Relaxed structures: amorphous SiO2/HfO2 with an oxide layer of 75% Ga and 25% Zr

Each slab has the added oxide between SiO2 below and HfO2 above. Learned potentials melted, quenched and relaxed it. DFT then relaxed only its middle, for up to 12 steps.

A slab (Ga6Hf24O109Si24Zr2), relaxed in r2SCAN:
165
Lattice="10.5 0 0 0 10.5 0 0 0 29" pbc="T T F"
O 1.498 8.148 5.266
O 4.139 8.991 5.395
O 9.318 9.075 5.367
O 6.758 9.815 5.635
O 3.448 6.298 5.686
Si 2.994 7.885 5.869
Si 0.307 8.926 6.057
O 0.81 10.486 6.16
Si 5.265 9.789 6.321
Si 8.231 9.89 6.294
O 5.073 0.924 6.496
O 8.931 0.849 6.685
O 4.364 3.748 6.726
O 0.397 2.699 6.938
Si 3.603 5.219 6.946
Si 0.012 1.104 7.048
Si 4.455 2.186 7.333
O 2.082 4.79 7.377
O 2.952 1.601 7.531
O 2.825 8.132 7.476
O 10.45 8.149 7.475
O 5.263 8.869 7.699
O 8.076 9.159 7.727
Si 1.056 3.74 8.047
O 4.382 6.175 8.054
O 8.307 6.559 8.146
Si 4.171 7.804 8.335
Si 9.045 8.014 8.305
O 0.596 0.721 8.546
O 5.297 2.321 8.732
O 6.665 4.502 8.847
Si 2.056 1.378 8.864
O 10.365 4.466 8.853
O 1.808 2.933 9.261
Si 7.541 5.771 9.347
Si 6.045 3.339 9.786
O 9.393 8.083 9.849
O 3.72 8.048 9.85
O 2.776 0.553 10.048
O 6.437 6.602 10.224
Si 9.985 4.421 10.414
O 7.087 2.324 10.502
O 8.617 5.284 10.468
O 9.664 2.892 10.707
O 5.34 4.285 10.979
Si 8.408 2.205 11.425
Si 3.309 7.79 11.393
Si 9.352 8.158 11.445
O 0.61 4.865 11.495
Si 5.699 5.834 11.489
O 9.019 0.723 11.603
Si 2.76 0.335 11.652
O 1.932 7.056 11.798
O 0.055 9.192 11.756
O 4.444 6.778 11.926
O 7.899 8.452 11.991
O 3.213 9.304 12.027
O 1.312 0.796 12.265
O 3.896 1.305 12.313
O 9.819 6.872 12.306
Si 10.313 0.135 12.376
Si 0.754 6.167 12.458
O 8.118 2.89 12.847
O 6.614 5.864 12.829
Ga 7.219 7.498 13.366
Si 4.265 1.693 13.832
O 9.829 10.483 13.902
O 0.872 5.901 14.068
O 6.618 9.161 14.078
O 5.789 1.911 14.196
O 3.322 2.893 14.343
O 3.738 0.345 14.714
Zr 7.487 2.98 14.675
Ga 4.976 9.436 14.781
O 4.194 7.855 14.984
O 8.838 4.565 15.064
O 7.806 7.207 15.196
O 3.365 5.396 15.345
Si 9.802 0.542 15.412
O 8.734 1.751 15.577
Si 3.051 3.862 15.579
O 0.821 0.993 15.722
Hf 0.096 5.195 15.752
Ga 7.474 8.948 15.824
Ga 2.397 0.215 16.012
O 1.465 3.763 16.021
O 6.324 4.253 15.971
Ga 7.632 5.658 16.213
O 9.081 9.802 16.287
Zr 3.137 7.121 16.372
O 2.041 8.935 16.383
O 5.826 9.752 16.395
O 3.702 3.374 17.037
O 9.201 5.604 17.348
O 1.246 6.044 17.36
O 3.262 0.461 17.752
O 6.611 6.01 17.797
Hf 5.515 4.288 17.923
O 7.417 8.382 17.932
O 3.793 5.68 18.027
O 3.88 8.315 18.085
O 0.288 0.331 18.237
Hf 2.047 4.271 18.222
O 0.179 8.312 18.169
O 7.31 0.387 18.295
O 7.353 3.409 18.284
O 0.184 3.453 18.295
Hf 5.718 9.469 18.368
Hf 1.876 9.371 18.462
Hf 9.078 9.566 18.5
Ga 9.004 4.153 18.634
O 5.229 2.688 19.265
Hf 3.684 1.418 19.546
O 2.175 2.704 19.546
Hf 0.242 6.811 19.499
Hf 7.299 6.837 19.532
Hf 0.239 1.739 19.637
Hf 7.182 1.81 19.618
Hf 3.926 6.882 19.653
O 2.037 7.865 19.815
O 5.657 8.007 19.844
O 8.989 7.968 19.874
O 5.361 0.201 19.991
O 8.989 2.698 19.965
O 1.883 5.364 19.953
O 5.51 5.413 20.003
O 9.005 5.456 19.99
O 2.065 0.143 20.094
O 9.086 0.23 20.127
O 0.253 1.332 21.697
O 3.738 1.325 21.692
O 7.258 1.327 21.697
O 0.255 6.581 21.692
O 3.754 6.577 21.695
O 7.236 6.58 21.697
O 3.747 4.048 21.878
O 0.248 4.058 21.895
O 7.243 4.054 21.885
O 0.253 9.304 21.884
O 3.751 9.3 21.886
O 7.255 9.304 21.894
Hf 2.001 5.171 22.176
Hf 5.493 5.173 22.18
Hf 8.995 5.169 22.177
Hf 2.002 10.422 22.178
Hf 5.501 10.415 22.176
Hf 9.005 10.423 22.183
Hf 0.249 2.585 23.281
Hf 3.745 2.584 23.273
Hf 7.246 2.587 23.275
Hf 0.253 7.838 23.275
Hf 3.75 7.834 23.279
Hf 7.249 7.833 23.281
O 5.496 1.293 23.64
O 2.002 6.544 23.647
O 8.998 6.544 23.643
O 1.997 1.293 23.653
O 9.003 1.295 23.655
O 2.002 3.736 23.704
O 5.493 3.734 23.704
O 8.991 3.735 23.703
O 5.495 6.542 23.658
O 2 8.986 23.705
O 5.5 8.984 23.706
O 9.005 8.984 23.707

A slab (Ga6Hf24O109Si24Zr2), relaxed in r2SCAN:
165
Lattice="10.5 0 0 0 10.5 0 0 0 29" pbc="T T F"
O 9.98 6.447 5.283
O 8.835 9.25 5.304
O 1.002 4.284 5.63
O 8.344 1.584 5.711
Si 9.176 7.733 5.922
O 3.7 4.014 6.047
O 8.813 4.104 6.025
O 4.013 0.08 6.085
Si 10.143 5.045 6.124
O 7.734 7.048 6.114
O 5.351 8.254 6.078
Si 8.335 0.041 6.233
O 2.123 1.965 6.15
O 6.27 3.27 6.295
Si 7.845 2.907 6.546
Si 2.203 3.553 6.455
O 1.362 9.98 6.509
O 6.756 10.362 6.572
Si 2.582 0.539 6.737
O 5.545 5.747 6.665
Si 5.262 9.753 6.701
Si 6.294 7.138 6.795
Si 5.084 4.227 6.863
O 10.095 8.07 7.219
O 9.394 0.018 7.488
Si 0.196 9.522 7.574
O 10.331 5.324 7.726
O 1.98 3.914 8.043
O 7.871 2.614 8.161
O 2.798 0.661 8.337
O 6.611 7.559 8.342
O 4.989 9.603 8.288
O 4.756 4.007 8.433
Si 0.583 4.335 8.773
O 10.26 2.956 8.945
O 0.914 9.46 9.023
Si 5.776 8.596 9.303
Si 8.73 3.094 9.405
Si 1.971 0.056 9.585
O 8.475 4.667 9.701
Si 4.541 3.527 10.027
O 8.925 7.402 10.033
O 0.904 5.227 10.087
O 6.943 9.29 10.157
O 1.203 1.218 10.382
O 3.005 3.117 10.43
O 4.725 8.013 10.413
O 5.495 2.303 10.523
O 3.021 9.945 10.632
O 8.553 2.184 10.699
Si 8.555 5.951 10.687
O 9.251 10.096 10.687
Si 8.343 8.751 10.767
O 4.855 4.802 11.032
Si 1.879 2.351 11.326
O 7.076 6.098 11.274
Si 3.661 8.701 11.431
Si 8.926 0.894 11.589
Si 0.603 4.948 11.662
O 0.678 3.35 11.78
O 9.614 5.593 11.897
O 2.482 7.698 11.853
Si 6.071 5.109 12.052
Ga 6.251 2.107 12.188
O 8.183 8.361 12.306
O 7.607 0.884 12.585
O 6.787 3.79 12.629
O 10.074 0.996 12.738
O 2.407 1.714 12.684
O 1.598 5.529 12.782
O 4.224 9.379 12.821
Si 1.91 7.059 13.241
Ga 3.545 0.524 13.26
O 5.697 5.992 13.392
O 5.036 1.611 13.587
Ga 9.272 7.972 13.638
O 0.527 7.751 13.712
O 3.085 7.221 14.362
Zr 9.183 1.076 14.461
Si 6.533 6.175 14.744
O 7.948 7.033 14.706
O 8.789 9.503 14.691
O 9.552 3.097 14.905
O 3.243 0.158 15.109
O 7.24 1.862 15.204
Hf 5.359 1.298 15.546
Hf 3.852 8.627 15.535
O 5.697 9.813 15.649
O 6.63 4.862 15.697
O 5.702 7.234 15.724
Ga 7.975 3.579 15.883
O 1.523 5.247 15.879
Hf 7.404 8.833 15.915
O 0.064 0.66 15.953
Ga 0.225 4.008 16.024
O 1.942 8.574 16.209
O 9.238 5.032 16.568
Ga 1.808 10.401 16.584
O 4.581 2.33 17.016
Zr 1.943 6.616 17.187
O 8.067 10.165 17.284
O 3.95 7.525 17.432
O 8.132 2.573 17.492
O 0.417 2.818 17.467
O 7.532 7.647 17.606
O 3.49 10.118 17.623
O 0.13 7.455 17.7
Hf 5.651 6.311 17.784
Hf 9.6 1.024 17.896
Hf 9.023 6.217 18.148
O 4.401 4.896 18.241
O 0.884 10.478 18.241
O 7.17 5.202 18.482
O 1.592 5.315 18.671
Hf 4.208 3.044 18.809
Hf 4.125 8.961 19.067
Hf 7.771 3.468 19.245
Hf 0.721 3.688 19.239
Hf 0.389 8.822 19.245
Hf 7.535 9.13 19.194
O 5.833 10.044 19.234
O 9.448 4.782 19.43
O 5.702 7.47 19.489
O 9.256 10.166 19.462
O 2.405 2.528 19.613
O 5.944 2.57 19.645
O 2.275 8.066 19.567
O 9.454 2.255 19.665
O 9.181 7.624 19.733
O 0.582 3.564 21.317
O 4.08 3.563 21.321
O 7.585 3.567 21.323
O 0.587 8.814 21.33
O 4.096 8.817 21.328
O 7.591 8.818 21.333
O 0.587 1.04 21.512
O 4.087 1.041 21.518
O 7.587 1.044 21.524
O 0.587 6.293 21.516
O 4.087 6.293 21.516
O 7.586 6.294 21.523
Hf 2.336 2.158 21.802
Hf 5.836 2.159 21.809
Hf 9.338 2.159 21.806
Hf 2.337 7.409 21.811
Hf 5.838 7.41 21.815
Hf 9.338 7.413 21.816
Hf 0.584 4.822 22.9
Hf 4.083 4.823 22.902
Hf 7.585 4.824 22.907
Hf 0.589 10.077 22.908
Hf 4.088 10.075 22.91
Hf 7.588 10.076 22.914
O 2.335 0.727 23.333
O 5.835 0.726 23.338
O 9.342 0.727 23.335
O 2.333 3.534 23.271
O 5.834 3.533 23.276
O 9.336 3.535 23.274
O 2.336 5.973 23.331
O 5.832 5.973 23.338
O 9.338 5.974 23.336
O 2.34 8.784 23.279
O 5.839 8.787 23.284
O 9.339 8.786 23.288

A slab (Ga6Hf24O109Si24Zr2), relaxed in r2SCAN:
165
Lattice="10.5 0 0 0 10.5 0 0 0 29" pbc="T T F"
O 6.786 10.088 5.353
O 4.285 0.281 5.546
O 1.712 0.873 5.481
O 9.535 0.22 5.558
O 4.627 8.132 5.612
O 7.779 2.079 5.912
O 3.583 2.873 5.904
O 4.343 5.45 5.859
O 2.183 6.984 5.927
Si 5.308 9.598 5.963
Si 8.001 0.454 6.09
Si 3.167 1.306 6.113
O 9.868 6.897 6.237
Si 0.483 0.132 6.292
Si 3.774 6.914 6.323
O 8.024 4.979 6.503
O 0.832 9.074 6.566
Si 4.42 4.039 6.687
Si 0.841 7.464 6.715
Si 7.532 3.424 6.836
O 5.934 3.531 6.894
Si 8.569 6.41 7.126
O 7.524 7.674 7.368
O 5.565 9.463 7.56
O 7.997 10.326 7.62
O 0.487 0.898 7.739
O 3.092 1.121 7.718
O 3.866 6.94 7.968
Si 7.041 9.083 8.122
O 8.294 2.97 8.187
O 3.903 4.361 8.201
O 1.005 6.893 8.239
O 9.058 6.115 8.636
Si 1.804 0.98 8.684
Si 3.947 5.738 9.074
Si 10.386 6.66 9.389
O 1.991 10.08 9.476
Si 8.348 2.425 9.686
O 6.854 8.971 9.742
O 1.709 2.175 9.753
O 5.342 5.96 9.865
O 9.496 1.329 10.05
O 6.959 1.696 10.121
O 2.785 5.624 10.233
O 10.273 8.071 10.169
O 10.489 5.506 10.54
O 4.291 9.297 10.535
O 8.592 3.65 10.729
Si 2.803 9.823 10.849
Si 5.829 9.131 10.997
O 7.914 6.192 11.078
Si 9.043 5.108 11.212
Si 1.931 2.066 11.363
Ga 6.099 6.159 11.523
O 2.844 0.743 11.649
Si 9.725 1.016 11.642
Si 0.293 8.574 11.619
Si 6.824 1.383 11.719
Si 2.884 4.998 11.737
O 1.919 8.733 11.659
O 2.665 3.397 11.818
O 10.06 9.97 11.918
O 6.224 10.387 11.96
O 0.492 1.914 12.114
O 5.884 7.963 12.139
O 5.829 2.454 12.315
O 8.322 1.368 12.38
O 4.367 5.193 12.353
O 1.768 5.645 12.706
O 10.392 7.504 12.754
O 9.543 5.026 12.866
O 6.611 5.506 13.221
Si 0.357 6.059 13.316
Hf 5.412 3.829 13.594
Ga 8.057 4.978 14.187
Zr 5.678 8.725 14.342
O 4.102 2.994 14.704
O 7.17 3.44 14.674
O 0.311 6.03 14.893
O 4.443 7.45 14.953
O 4.668 10.28 15.015
O 8.492 1.268 15.607
O 8.118 5.88 15.712
O 9.85 8.835 15.704
O 7.058 8.889 15.735
Ga 8.569 10.065 16.044
Hf 9.68 7.01 16.225
Ga 7.596 2.607 16.345
O 5.324 5.124 16.324
Ga 3.942 6.355 16.291
O 2.731 4.907 16.424
Si 4.043 10.376 16.511
Hf 4.162 3.375 16.605
O 2.861 9.332 16.796
O 3.417 1.346 16.923
O 6.045 3.021 17.298
O 8.437 3.757 17.615
O 5.23 10.09 17.645
O 0.565 6.852 17.747
O 0.656 3.413 17.904
Hf 6.845 5.144 17.858
O 3.151 6.929 17.901
O 8.368 7.066 17.891
O 8.353 10.111 17.898
O 5.839 7.002 17.99
O 0.732 10.443 18.045
Zr 1.682 1.732 18.347
Hf 1.8 5.083 18.336
Hf 1.674 8.607 18.255
Hf 6.888 8.695 18.289
O 3.214 3.405 18.516
O 5.397 4.969 19.336
Hf 9.448 3.395 19.399
Hf 9.57 0.006 19.494
Hf 4.403 6.93 19.526
Hf 4.52 0.075 19.624
O 0.151 5.163 19.649
Hf 9.544 6.876 19.552
O 0.212 1.746 19.744
O 0.14 8.602 19.657
O 5.453 1.731 19.805
Ga 4.652 3.346 19.786
O 8.074 5.174 19.823
O 2.94 8.695 19.817
O 5.512 8.746 19.811
O 2.828 1.213 19.893
O 8.29 1.68 19.92
O 2.85 5.493 19.992
O 8.11 8.631 19.962
O 4.044 3.421 21.596
O 9.295 3.417 21.592
O 4.045 6.919 21.595
O 9.294 6.915 21.593
O 4.044 10.418 21.595
O 9.293 10.415 21.593
O 1.516 3.417 21.791
O 6.766 3.416 21.79
O 1.516 6.918 21.79
O 6.765 6.916 21.788
O 1.516 10.418 21.791
O 6.765 10.416 21.788
Hf 2.628 1.668 22.079
Hf 7.878 1.666 22.075
Hf 2.629 5.169 22.079
Hf 7.879 5.166 22.075
Hf 2.63 8.668 22.078
Hf 7.878 8.667 22.076
Hf 0.041 3.416 23.179
Hf 5.293 3.416 23.18
Hf 0.041 6.915 23.178
Hf 5.292 6.916 23.179
Hf 0.043 10.415 23.179
Hf 5.293 10.415 23.18
O 1.187 1.666 23.603
O 3.995 1.669 23.553
O 6.437 1.666 23.601
O 9.244 1.669 23.55
O 1.185 5.166 23.601
O 3.995 5.173 23.555
O 6.437 5.165 23.601
O 9.245 5.168 23.551
O 1.187 8.667 23.603
O 3.995 8.669 23.554
O 6.438 8.665 23.599
O 9.245 8.667 23.55

A slab (Ga6Hf24O109Si24Zr2), relaxed in r2SCAN:
165
Lattice="10.5 0 0 0 10.5 0 0 0 28" pbc="T T F"
O 10.209 9.089 5.033
O 7.659 10.104 5.023
O 9.969 1.146 5.12
O 5.818 1.536 5.138
O 5.078 9.391 5.098
O 4.571 6.675 5.214
O 2.568 8.235 5.233
O 1.618 2.688 5.383
Si 6.171 0 5.599
O 4.926 4.071 5.585
O 2.42 5.132 5.625
Si 9.177 10.267 5.553
Si 4.148 8.184 5.687
Si 1.2 8.951 5.747
O 7.561 3.459 5.773
O 1.77 10.483 5.759
Si 0.911 1.338 5.889
Si 6.017 2.934 5.977
Si 4.015 5.354 6.002
Si 1.333 4.062 6.218
O 10.188 4.301 6.225
Si 8.727 3.839 6.862
O 0.701 8.116 7.051
O 6.209 0.022 7.229
O 9.097 10.41 7.193
O 4.386 8.223 7.31
O 0.667 1.459 7.489
O 5.759 2.565 7.548
O 4.184 5.686 7.611
O 1.819 3.884 7.74
O 8.077 5.046 7.723
O 8.884 2.545 7.835
Si 9.695 1.157 8.079
Si 5.887 1.155 8.339
Si 4.749 7.035 8.37
O 6.361 6.863 8.581
Si 0.97 7.788 8.586
O 1.614 6.241 8.793
O 4.36 1.266 9.04
Si 7.233 5.587 9.018
Si 1.79 4.627 9.137
O 10.034 7.81 9.303
O 2.034 8.832 9.258
O 9.742 0.746 9.618
O 6.903 1.074 9.555
O 6.267 4.554 9.799
O 4.129 7.343 9.792
O 2.982 3.728 9.851
O 0.415 4.297 9.972
Si 3.724 2.258 10.162
O 8.178 6.188 10.29
Ga 8.202 0.189 10.399
Si 8.93 7.711 10.446
O 7.899 8.903 10.443
Si 2.992 8.274 10.475
O 2.669 1.311 10.969
O 4.944 2.747 11.15
Si 5.536 4.244 11.232
O 2.013 7.342 11.312
Si 10.464 3.856 11.441
O 3.807 9.273 11.463
O 8.879 3.488 11.624
O 4.374 5.253 11.704
O 9.533 7.437 11.933
O 0.811 2.713 12.074
O 8.513 0.655 12.23
Si 1.761 1.435 12.282
O 6.664 4.454 12.4
O 10.456 5.187 12.413
O 0.681 0.194 12.538
Hf 8.376 5.526 12.511
Ga 0.833 6.903 12.501
Si 4.158 8.934 13.037
Ga 8.205 2.481 13.097
O 4.644 7.383 13.128
Si 4.061 5.875 13.178
Si 9.741 0.294 13.272
O 2.442 5.73 13.403
O 2.604 1.811 13.597
O 5.279 9.91 13.699
O 2.756 9.091 13.815
O 6.579 2.185 13.963
O 7.841 6.699 13.961
O 9.583 1.679 14.19
O 0.512 7.428 14.231
O 8.408 4.116 14.266
O 4.801 4.981 14.333
O 9.339 9.7 14.44
Hf 6.391 4.058 14.97
Hf 5.523 0.796 15.097
Hf 9.065 7.657 15.093
O 0.899 3.989 15.194
Hf 1.57 5.977 15.216
Ga 2.463 9.752 15.428
O 1.001 0.391 15.49
Hf 2.01 2.226 15.457
O 3.297 6.912 15.638
O 3.656 0.643 15.784
O 10.021 6.088 16.063
Hf 9.622 0.661 16.17
O 5.761 2.649 16.347
Zr 9.576 4.07 16.254
O 6.753 0.197 16.524
O 7.999 8.316 16.542
O 3.263 3.144 16.579
O 7.237 5.016 16.566
O 8.461 2.289 16.74
O 0.429 2.233 17.044
O 2.05 8.824 16.967
O 1.901 5.666 17.282
Hf 3.498 7.411 17.484
O 5.109 8.502 17.626
Ga 3.182 4.386 17.801
O 9.772 10.132 17.77
Hf 6.897 2.006 17.902
Hf 6.941 9.063 18.023
O 4.561 5.577 18.057
O 9.735 4.43 18.185
Hf 6.542 5.53 18.401
O 10.044 7.546 18.623
Zr 0.796 9.122 18.592
Hf 0.438 5.875 18.699
Ga 1.125 2.107 18.769
O 1.817 0.437 19.033
O 7.271 0.362 19.002
O 7.101 3.726 18.996
O 7.274 7.262 19.007
O 2.021 3.734 19.075
O 2.149 7.4 19.101
O 0.798 2.097 20.7
O 6.049 2.099 20.704
O 0.803 5.6 20.703
O 6.052 5.598 20.703
O 0.801 9.102 20.703
O 6.052 9.101 20.704
O 3.327 2.099 20.902
O 8.577 2.098 20.899
O 3.33 5.597 20.901
O 8.58 5.598 20.897
O 3.33 9.099 20.9
O 8.578 9.099 20.907
Hf 2.216 0.347 21.186
Hf 7.466 0.348 21.189
Hf 2.216 3.848 21.187
Hf 7.466 3.848 21.186
Hf 2.218 7.348 21.186
Hf 7.467 7.348 21.188
Hf 4.801 2.098 22.291
Hf 10.053 2.097 22.287
Hf 4.804 5.597 22.29
Hf 10.053 5.597 22.288
Hf 4.803 9.098 22.289
Hf 10.056 9.097 22.291
O 0.851 0.349 22.66
O 3.658 0.349 22.713
O 6.1 0.35 22.662
O 8.91 0.35 22.715
O 0.848 3.848 22.657
O 3.657 3.849 22.715
O 6.099 3.847 22.66
O 8.908 3.848 22.71
O 0.851 7.349 22.659
O 3.66 7.349 22.712
O 6.1 7.346 22.661
O 8.909 7.345 22.714

A slab (Ga6Hf24O109Si24Zr2), relaxed in r2SCAN:
165
Lattice="10.5 0 0 0 10.5 0 0 0 29" pbc="T T F"
O 7.376 3.233 5.09
O 6.539 0.26 5.498
Si 7.037 1.801 5.875
O 9.09 5.178 5.99
O 6.461 5.6 6.044
Si 7.638 4.477 6.131
O 8.537 1.467 6.403
O 4.227 7.091 6.504
O 10.352 9.984 6.46
O 5.668 2.308 6.615
O 6.605 8.215 6.563
O 0.634 2.072 6.683
O 10.481 7.232 6.718
Si 6.073 9.755 6.715
Si 5.798 6.813 6.873
O 4.453 9.65 6.852
Si 9.944 0.983 6.99
O 2.06 8.692 6.985
O 3.15 3.108 7.08
O 0.946 4.693 7.092
Si 10.15 5.696 7.116
Si 0.469 8.68 7.236
Si 3.575 8.362 7.322
Si 1.544 3.213 7.421
O 7.687 3.846 7.629
Si 4.573 2.698 7.741
O 6.627 10.364 8.131
O 5.784 6.479 8.481
O 9.738 0.863 8.59
O 9.519 5.755 8.609
O 4.537 1.378 8.697
O 5.279 3.87 8.656
O 0.088 8.867 8.818
O 3.736 7.984 8.911
O 1.504 2.949 9.009
Si 6.876 3.673 9.014
Si 5.978 0.838 9.262
O 6.966 2.117 9.485
Si 4.724 6.929 9.621
Si 10.237 10.259 9.646
Si 9.245 4.84 9.972
O 7.629 4.612 10.077
O 9.939 3.369 10.243
O 0.855 0.728 10.342
Si 0.784 2.384 10.344
O 3.589 5.993 10.32
O 5.837 0.08 10.667
O 5.648 7.462 10.82
O 9.125 10.028 10.778
O 9.684 5.735 11.248
Si 2.786 6.511 11.651
O 1.93 7.894 11.688
O 1.453 2.589 11.806
O 1.741 5.305 11.912
Si 5.997 10.376 12.26
Si 0.228 5.463 12.434
Si 5.352 7.521 12.416
Si 9.01 10.436 12.363
O 5.106 9.101 12.694
O 7.493 9.995 12.744
O 9.076 1.531 12.765
O 3.98 6.685 12.775
O 5.556 1.264 12.99
Ga 0.887 8.353 13.124
O 6.538 6.782 13.203
O 10.125 9.618 13.163
O 2.662 0.676 13.336
Si 1.936 2.119 13.283
O 10.422 4.243 13.473
O 0.181 6.656 13.55
O 2.779 3.387 13.859
O 5.58 3.824 13.954
Si 5.725 2.203 14.285
Zr 9.198 2.698 14.384
O 0.756 1.991 14.458
Zr 6.581 5.529 14.729
O 8.181 4.486 14.791
O 1.738 8.588 14.773
Ga 2.9 10.103 14.778
O 7.19 1.839 14.974
Ga 0.401 5.263 15.064
O 4.478 9.361 15.207
O 4.587 2.032 15.418
Hf 3.791 3.87 15.431
O 2.144 5.733 15.81
O 5.974 7.179 15.943
O 9.438 1.303 16.055
O 10.32 3.829 16.182
O 10.095 6.506 16.229
Ga 1.27 7.465 16.211
O 2.275 0.424 16.322
Si 5.335 8.601 16.296
Ga 7.722 0.7 16.355
O 5.579 4.578 16.412
Hf 0.889 1.985 16.536
O 6.582 9.687 16.743
O 2.586 3.284 16.924
O 1.363 8.544 17.705
O 4.354 8.537 17.683
Hf 9.65 5.154 17.849
O 7.876 6.324 18.053
O 7.508 1.014 18.154
Hf 6.272 4.971 18.245
Hf 2.606 10.112 18.208
O 4.452 0.63 18.343
O 0.978 0.971 18.31
O 4.268 5.79 18.275
O 0.924 6.132 18.293
O 8.119 3.805 18.396
Hf 2.431 4.821 18.414
O 0.493 3.678 18.625
Ga 6.124 10.219 18.573
O 5.803 3.304 19.311
Hf 4.399 7.403 19.514
O 6.27 8.582 19.458
O 9.639 8.49 19.576
Hf 7.747 2.286 19.666
O 2.832 3.29 19.665
Hf 0.931 7.601 19.662
Hf 4.365 1.99 19.827
Hf 8.017 7.405 19.774
O 2.746 8.61 19.754
Hf 0.969 2.209 19.866
O 2.606 0.787 20.143
O 9.552 5.941 20.071
O 2.609 6.087 20.136
O 6.137 6.095 20.067
O 6.17 0.892 20.208
O 9.567 1.621 20.188
O 0.881 4.251 21.736
O 4.375 4.252 21.735
O 7.878 4.257 21.73
O 0.875 9.503 21.733
O 4.383 9.504 21.731
O 7.874 9.505 21.734
O 0.876 1.527 21.933
O 4.38 1.528 21.927
O 7.878 1.532 21.918
O 0.88 6.777 21.929
O 4.378 6.779 21.925
O 7.877 6.78 21.926
Hf 2.627 0.415 22.216
Hf 6.13 0.412 22.216
Hf 9.625 0.415 22.217
Hf 2.628 5.662 22.221
Hf 6.127 5.664 22.216
Hf 9.627 5.666 22.216
Hf 0.877 3 23.321
Hf 4.379 2.997 23.318
Hf 7.877 2.999 23.312
Hf 0.878 8.249 23.317
Hf 4.379 8.249 23.316
Hf 7.877 8.249 23.317
O 2.629 1.849 23.744
O 6.132 1.848 23.741
O 9.623 1.851 23.744
O 2.627 4.29 23.695
O 6.126 4.289 23.686
O 9.626 4.292 23.688
O 2.629 7.101 23.744
O 6.126 7.098 23.743
O 9.627 7.1 23.742
O 2.628 9.542 23.685
O 6.127 9.541 23.692
O 9.622 9.542 23.689
